Relaxed structures: P42/mnm MoO2(100) on I-42d CuAlS2(103)

4 cells of MoO2(100) on 1 of CuAlS2(103), with [001] along [010]; the film is strained by −2.5% and −3.5% in the plane and +3.3% along its normal. The learned potential PET-MAD placed the film on the substrate, for up to three pairs of terminations. DFT then relaxed up to 6 Å on each side of the interface, with the rest of the substrate held and the rest of the film rigid, and the same atoms of each slab alone.

The interface (14 Al, 14 Cu, 20 Mo, 40 O and 28 S atoms), relaxed in r2SCAN+rVV10:
116
Lattice="5.2772 0 0 -2.6386 9.4837 0 0 0 46.08" pbc="T T F"
S 0.997 3.788 6.511
S 1.247 0.192 7.081
Cu 2.492 5.105 7.199
Cu 2.196 2.19 7.57
S -1.225 6.071 8.272
Al -0.462 8.17 8.257
Al 0.069 4.163 8.47
S 3.984 2.374 8.939
Cu 0.268 0.521 9.095
S 1.287 8.295 9.646
Cu 2.58 6.421 10.025
S 1.298 4.55 10.368
Al 2.657 2.773 10.716
S 1.334 0.958 11.095
Al 0.005 8.642 11.485
S -1.319 6.839 11.848
Cu 0 4.989 12.193
S 3.923 3.169 12.556
Cu 0 1.349 12.919
S 1.319 8.983 13.263
Al 2.639 7.192 13.646
S 1.354 5.371 14.009
Al 2.639 3.551 14.372
S 1.319 1.76 14.755
Cu 0 9.394 15.099
S -1.354 7.574 15.462
Cu 0 5.753 15.826
S 3.958 3.904 16.17
Al 0 2.113 16.552
S 3.993 0.292 16.916
Al 2.639 7.956 17.279
S 1.319 6.164 17.661
Cu 2.639 4.315 18.005
S 1.285 2.495 18.369
Cu 2.639 0.674 18.732
S -1.319 8.309 19.076
Al 0 6.517 19.459
S -1.284 4.697 19.822
Al 0 2.877 20.185
S 3.958 1.085 20.568
Cu 2.607 8.697 20.888
S 1.297 6.859 21.248
Cu 2.702 5.085 21.724
S 1.302 3.252 22.01
Al 2.641 1.465 22.356
S -1.24 9.093 22.614
Al 0.016 7.233 23.086
S -1.351 5.519 23.608
Cu 0.003 3.705 23.893
S 3.906 1.84 24.178
Cu 0.005 0.018 24.363
S 1.374 7.676 24.743
Al 2.678 5.979 25.588
S 1.425 3.971 25.696
Al 2.529 1.898 26.035
S -1.235 9.117 26.131
O -1.265 5.591 26.851
O 3.925 1.337 27.157
O 1.702 6.36 27.183
O 1.499 1.912 27.538
Mo 0.443 5.052 28.026
Mo 0.243 0.403 28.108
Mo 2.608 0.505 28.387
Mo 2.778 5.21 28.355
O -1.039 3.96 29.001
O 1.436 8.752 29.01
O -1.229 8.659 29.138
O 1.55 3.976 29.241
O 0.157 6.32 29.528
O 0.131 1.556 29.688
O 2.768 6.401 29.762
O 2.77 1.613 29.873
Mo 1.33 2.751 30.742
Mo 4.217 2.799 30.681
Mo -1.043 7.466 30.697
Mo 1.339 7.526 30.652
O 2.791 3.847 31.698
O 2.78 8.577 31.672
O 0.138 8.665 31.734
O 0.122 3.93 31.757
O 1.437 1.534 32.228
O 4.128 1.533 32.197
O -1.167 6.251 32.183
O 1.442 6.259 32.164
Mo 0.139 0.409 33.218
Mo 2.777 0.409 33.218
Mo 0.139 5.151 33.218
Mo 2.777 5.151 33.218
O 1.458 4.086 34.324
O 4.097 4.086 34.324
O -1.181 8.828 34.324
O 1.458 8.828 34.324
O 0.138 1.706 34.695
O 2.776 1.706 34.695
O 0.138 6.448 34.695
O 2.776 6.448 34.695
Mo 1.456 2.8 35.725
Mo 4.094 2.8 35.725
Mo -1.183 7.541 35.725
Mo 1.456 7.541 35.725
O 0.138 3.874 36.879
O 2.776 3.874 36.879
O 0.138 8.616 36.879
O 2.776 8.616 36.879
O 1.455 1.58 37.355
O 4.094 1.58 37.355
O -1.183 6.322 37.355
O 1.455 6.322 37.355
Mo 0.137 0.404 38.226
Mo 2.775 0.404 38.226
Mo 0.137 5.146 38.226
Mo 2.775 5.146 38.226
O 1.455 0.201 39.587
O 4.093 0.201 39.587
O -1.184 4.943 39.587
O 1.455 4.943 39.587

The slab of I-42d CuAlS2(103) alone (14 Al, 14 Cu and 28 S atoms), relaxed in r2SCAN+rVV10:
56
Lattice="5.2772 0 0 -2.6386 9.4837 0 0 0 33.6" pbc="T T F"
S 0.997 3.788 6.717
S 1.247 0.192 7.287
Cu 2.492 5.105 7.405
Cu 2.196 2.19 7.776
S -1.225 6.071 8.478
Al -0.462 8.17 8.463
Al 0.069 4.163 8.676
S 3.984 2.374 9.145
Cu 0.268 0.521 9.301
S 1.287 8.295 9.852
Cu 2.58 6.421 10.231
S 1.298 4.55 10.574
Al 2.657 2.773 10.922
S 1.334 0.958 11.301
Al 0.005 8.642 11.691
S -1.319 6.839 12.054
Cu 0 4.989 12.399
S 3.923 3.169 12.762
Cu 0 1.349 13.125
S 1.319 8.983 13.469
Al 2.639 7.192 13.852
S 1.354 5.371 14.215
Al 2.639 3.551 14.578
S 1.319 1.76 14.961
Cu 0 9.394 15.305
S -1.354 7.574 15.668
Cu 0 5.753 16.032
S 3.958 3.904 16.376
Al 0 2.113 16.758
S 3.993 0.292 17.121
Al 2.639 7.956 17.485
S 1.319 6.164 17.867
Cu 2.639 4.315 18.211
S 1.285 2.495 18.575
Cu 2.639 0.674 18.938
S -1.319 8.309 19.282
Al 0 6.517 19.664
S -1.284 4.697 20.028
Al 0 2.877 20.391
S 3.958 1.085 20.774
Cu 2.632 8.714 21.107
S 1.277 6.905 21.491
Cu 2.652 5.098 21.899
S 1.329 3.227 22.2
Al 2.674 1.439 22.583
S -1.311 9.136 22.917
Al 0.023 7.378 23.343
S -1.192 5.447 23.655
Cu 0.145 3.617 24.166
S 3.924 1.815 24.412
Cu 0.278 0.082 24.921
Al 2.264 5.651 24.892
S 1.375 7.637 25.096
Al 2.159 1.928 25.827
S 1.373 4.032 26.074
S 1.244 0.379 26.9

The strained slab of P42/mnm MoO2(100) alone (20 Mo and 40 O atoms), relaxed in r2SCAN+rVV10:
60
Lattice="5.2772 0 0 -2.6386 9.4837 0 0 0 25.92" pbc="T T F"
O 1.491 0.727 6.701
O 4.078 0.722 6.698
O -1.155 5.461 6.697
O 1.448 5.466 6.7
Mo 0.144 0.343 8.002
Mo 2.786 5.062 8.01
Mo 2.785 0.378 8.073
Mo 0.145 5.137 8.063
O 1.432 3.786 8.683
O 4.136 3.783 8.683
O -1.176 8.529 8.684
O 1.466 8.526 8.681
O 0.146 1.492 9.432
O 2.786 6.246 9.409
O 2.785 1.634 9.455
O 0.144 6.366 9.474
Mo 1.347 2.748 10.469
Mo 4.222 2.746 10.47
Mo -1.292 7.489 10.468
Mo 1.583 7.487 10.467
O 2.785 3.854 11.39
O 0.149 8.596 11.396
O 0.147 3.943 11.473
O 2.784 8.684 11.468
O 1.455 1.534 11.94
O 4.114 1.533 11.938
O -1.196 6.275 11.937
O 1.488 6.273 11.936
Mo 0.145 0.41 12.975
Mo 2.784 0.41 12.975
Mo 0.145 5.152 12.975
Mo 2.784 5.152 12.975
O 1.464 4.088 14.082
O 4.103 4.088 14.082
O -1.174 8.829 14.082
O 1.464 8.829 14.082
O 0.144 1.707 14.453
O 2.783 1.707 14.453
O 0.144 6.449 14.453
O 2.783 6.449 14.453
Mo 1.462 2.801 15.482
Mo 4.101 2.801 15.482
Mo -1.177 7.543 15.482
Mo 1.462 7.543 15.482
O 0.144 3.876 16.637
O 2.783 3.876 16.637
O 0.144 8.618 16.637
O 2.783 8.618 16.637
O 1.462 1.581 17.113
O 4.1 1.581 17.113
O -1.177 6.323 17.113
O 1.462 6.323 17.113
Mo 0.143 0.405 17.984
Mo 2.782 0.405 17.984
Mo 0.143 5.147 17.984
Mo 2.782 5.147 17.984
O 1.461 0.202 19.344
O 4.099 0.202 19.344
O -1.178 4.944 19.344
O 1.461 4.944 19.344

The interface (14 Al, 14 Cu, 20 Mo, 40 O and 28 S atoms), relaxed in r2SCAN+rVV10:
116
Lattice="5.2772 0 0 -2.6386 9.4837 0 0 0 48" pbc="T T F"
S -1.373 5.279 7.274
S 4.018 1.617 8.069
Al -0.472 3.716 8.33
S 1.372 7.512 9.075
Cu 2.916 5.527 9.237
Al 4.896 0.013 9.282
S 1.291 3.83 9.749
Cu 2.837 2.025 9.996
S 1.447 0.225 10.508
Al 0.01 7.776 10.813
S -1.312 6.006 11.228
Al 0.039 4.224 11.574
S 3.973 2.439 11.957
Cu -0.015 0.552 12.239
S 1.278 8.23 12.666
Cu 2.639 6.428 13.034
S 1.319 4.578 13.378
Al 2.639 2.787 13.761
S 1.354 0.967 14.124
Al 0 8.63 14.487
S -1.319 6.839 14.87
Cu 0 4.989 15.214
S 3.923 3.169 15.577
Cu 0 1.349 15.94
S 1.319 8.983 16.285
Al 2.639 7.192 16.667
S 1.354 5.371 17.03
Al 2.639 3.551 17.394
S 1.319 1.76 17.776
Cu 0 9.394 18.12
S -1.354 7.574 18.483
Cu 0 5.753 18.847
S 3.958 3.904 19.191
Al 0 2.113 19.573
S 3.993 0.292 19.937
Al 2.639 7.956 20.3
S 1.319 6.164 20.683
Cu 2.639 4.315 21.027
S 1.285 2.495 21.39
Cu 2.639 0.674 21.753
S -1.294 8.304 22.048
Al 0.027 6.523 22.529
S -1.319 4.744 22.907
Al 0.008 2.945 23.199
S 3.966 1.152 23.538
Cu 2.469 8.672 23.723
S 1.286 6.87 24.391
Cu 2.737 5.126 24.881
S 1.334 3.281 25.011
Al 2.595 1.434 25.301
S -1.258 9.034 25.348
Al -0.036 7.328 26.217
Cu 0.053 4.065 26.638
S -1.408 5.684 26.817
Cu 2.61 9.457 26.936
S 3.481 1.109 27.297
O 0.59 7.503 27.874
O 0.437 3.129 28.285
O -2.144 8.27 28.343
O 2.955 3.661 28.534
Mo -1.038 6.999 29.22
Mo 4.194 2.324 29.276
Mo 1.89 7.049 29.318
Mo 1.83 2.475 29.465
O 0.356 1.176 30.149
O 0.405 5.894 30.149
O 3.078 5.852 30.32
O 3.007 1.166 30.365
O 1.755 8.233 30.707
O -0.876 3.48 30.815
O -0.905 8.284 30.794
O 1.754 3.559 30.964
Mo 0.315 4.704 31.82
Mo -2.294 9.43 31.761
Mo 0.529 9.373 31.814
Mo 3.201 4.673 31.861
O 1.746 0.996 32.81
O 1.751 5.758 32.815
O 4.393 1.064 32.862
O -0.869 5.836 32.893
O 0.417 3.44 33.318
O 3.088 3.435 33.348
O 0.45 8.143 33.303
O -2.23 8.157 33.284
Mo 1.756 2.314 34.341
Mo 4.394 2.314 34.341
Mo -0.883 7.056 34.341
Mo 1.756 7.056 34.341
O 0.436 1.25 35.448
O 3.075 1.25 35.448
O 0.436 5.992 35.448
O 3.075 5.992 35.448
O -0.884 3.611 35.819
O 1.755 3.611 35.819
O -0.884 8.353 35.819
O 1.755 8.353 35.819
Mo 0.434 4.705 36.848
Mo 3.073 4.705 36.848
Mo -2.205 9.447 36.848
Mo 0.434 9.447 36.848
O 1.755 1.038 38.003
O 4.393 1.038 38.003
O -0.884 5.78 38.003
O 1.755 5.78 38.003
O 0.433 3.485 38.479
O 3.072 3.485 38.479
O -2.205 8.227 38.479
O 0.433 8.227 38.479
Mo 1.754 2.31 39.35
Mo 4.392 2.31 39.35
Mo -0.885 7.051 39.35
Mo 1.754 7.051 39.35
O 0.433 2.107 40.71
O 3.071 2.107 40.71
O 0.433 6.848 40.71
O 3.071 6.848 40.71

The slab of I-42d CuAlS2(103) alone (14 Al, 14 Cu and 28 S atoms), relaxed in r2SCAN+rVV10:
56
Lattice="5.2772 0 0 -2.6386 9.4837 0 0 0 33.6" pbc="T T F"
S -1.373 5.279 6.719
S 4.018 1.617 7.513
Al -0.472 3.716 7.775
S 1.372 7.512 8.52
Al 4.896 0.013 8.727
Cu 2.916 5.527 8.682
S 1.291 3.83 9.194
Cu 2.837 2.025 9.441
S 1.447 0.225 9.952
Al 0.01 7.776 10.258
S -1.312 6.006 10.673
Al 0.039 4.224 11.019
S 3.973 2.439 11.402
Cu -0.015 0.552 11.684
S 1.278 8.23 12.111
Cu 2.639 6.428 12.479
S 1.319 4.578 12.823
Al 2.639 2.787 13.206
S 1.354 0.967 13.569
Al 0 8.63 13.932
S -1.319 6.839 14.315
Cu 0 4.989 14.659
S 3.923 3.169 15.022
Cu 0 1.349 15.385
S 1.319 8.983 15.73
Al 2.639 7.192 16.112
S 1.354 5.371 16.475
Al 2.639 3.551 16.839
S 1.319 1.76 17.221
Cu 0 9.394 17.565
S -1.354 7.574 17.928
Cu 0 5.753 18.292
S 3.958 3.904 18.636
Al 0 2.113 19.018
S 3.993 0.292 19.382
Al 2.639 7.956 19.745
S 1.319 6.164 20.127
Cu 2.639 4.315 20.472
S 1.285 2.495 20.835
Cu 2.639 0.674 21.198
S -1.33 8.309 21.556
Al 0.006 6.513 21.911
S -1.302 4.71 22.297
Al 0.022 2.893 22.675
S 3.94 1.118 23.028
Cu 2.598 8.746 23.399
S 1.28 6.864 23.76
Cu 2.897 5.116 24.302
S 1.344 3.287 24.463
Al 2.723 1.51 24.932
Al -0.473 6.979 25.142
S -1.217 9.09 25.152
Cu -0.434 3.486 25.85
Cu -0.143 0.566 26.223
S -1.415 5.48 26.324
S 3.637 1.891 26.898
